Relaxed structures: In0.125Ga0.875N/Al0.125Ga0.875N on GaN(0001)

Each layer is strained to the substrate's lattice, and an alloy is one quasirandom cell.

A superlattice of the two layers (Al3Ga42In3N48), relaxed in r2SCAN:
96
Lattice="6.364 0 0 -3.182 5.5114 0 0 0 31.3199" pbc="T T T"
N 0 1.736 0.633
N -1.68 4.65 0.631
N 1.679 4.65 0.631
N 3.182 1.839 0.702
Ga 1.581 0.918 1.338
Ga 4.783 0.918 1.338
Ga 3.182 3.689 1.329
In 0 3.678 1.382
N 1.584 0.92 3.312
N 4.779 0.92 3.312
N 3.182 3.682 3.298
N 0 3.676 3.494
Ga 3.182 1.844 3.948
Ga 0 1.821 4.022
Ga -1.613 4.604 4.004
Ga 1.613 4.604 4.004
N 3.182 1.85 5.904
N -1.608 4.598 5.949
N 1.608 4.598 5.949
N 0 1.833 5.982
Ga 1.613 0.92 6.581
Ga 4.751 0.92 6.581
Ga 0 3.697 6.574
Ga 3.182 3.669 6.605
N 1.694 0.878 8.511
N 4.67 0.878 8.511
N 0 3.787 8.525
N 3.182 3.665 8.569
In 0 1.83 9.25
Ga 3.182 1.832 9.245
Ga -1.597 4.609 9.203
Ga 1.597 4.609 9.203
N 3.182 1.833 11.238
N -1.684 4.652 11.155
N 1.684 4.652 11.155
N 0 1.736 11.352
Ga 1.599 0.902 11.93
Ga 4.765 0.902 11.93
Ga 3.182 3.686 11.874
In 0 3.714 11.96
N 1.597 0.898 13.899
N 4.767 0.898 13.899
N 3.182 3.672 13.865
N 0 3.669 14.066
Ga 3.182 1.832 14.535
Ga 0 1.807 14.573
Ga -1.609 4.587 14.593
Ga 1.61 4.587 14.593
N 3.182 1.832 16.491
N 0 1.857 16.531
N -1.569 4.568 16.542
N 1.569 4.568 16.542
Al 0 3.664 17.126
Ga 1.593 0.912 17.151
Ga 4.772 0.912 17.151
Ga 3.182 3.663 17.162
N 0 3.668 19.026
N 1.594 0.914 19.096
N 4.77 0.914 19.096
N 3.182 3.665 19.106
Ga 0 1.841 19.715
Ga 3.182 1.829 19.744
Ga -1.58 4.583 19.72
Ga 1.58 4.583 19.72
N 0 1.837 21.663
N 3.182 1.831 21.692
N -1.586 4.59 21.673
N 1.586 4.59 21.673
Ga 1.584 0.916 22.319
Ga 4.78 0.915 22.319
Ga 0 3.668 22.319
Ga 3.182 3.676 22.308
N 1.551 0.936 24.275
N 4.813 0.936 24.275
N 0 3.632 24.269
N 3.182 3.679 24.255
Al 0 1.841 24.892
Ga 3.182 1.836 24.875
Ga -1.586 4.591 24.897
Ga 1.586 4.591 24.897
N 3.182 1.839 26.813
N 0 1.883 26.791
N -1.554 4.574 26.849
N 1.554 4.574 26.849
Ga 1.588 0.926 27.443
Ga 4.776 0.926 27.443
Al 0 3.669 27.456
Ga 3.182 3.673 27.455
N 1.596 0.929 29.388
N 4.768 0.929 29.388
N 0 3.673 29.361
N 3.182 3.668 29.395
Ga 0 1.831 30.02
Ga -1.599 4.603 30.015
Ga 1.598 4.603 30.015
Ga 3.182 1.839 30.053
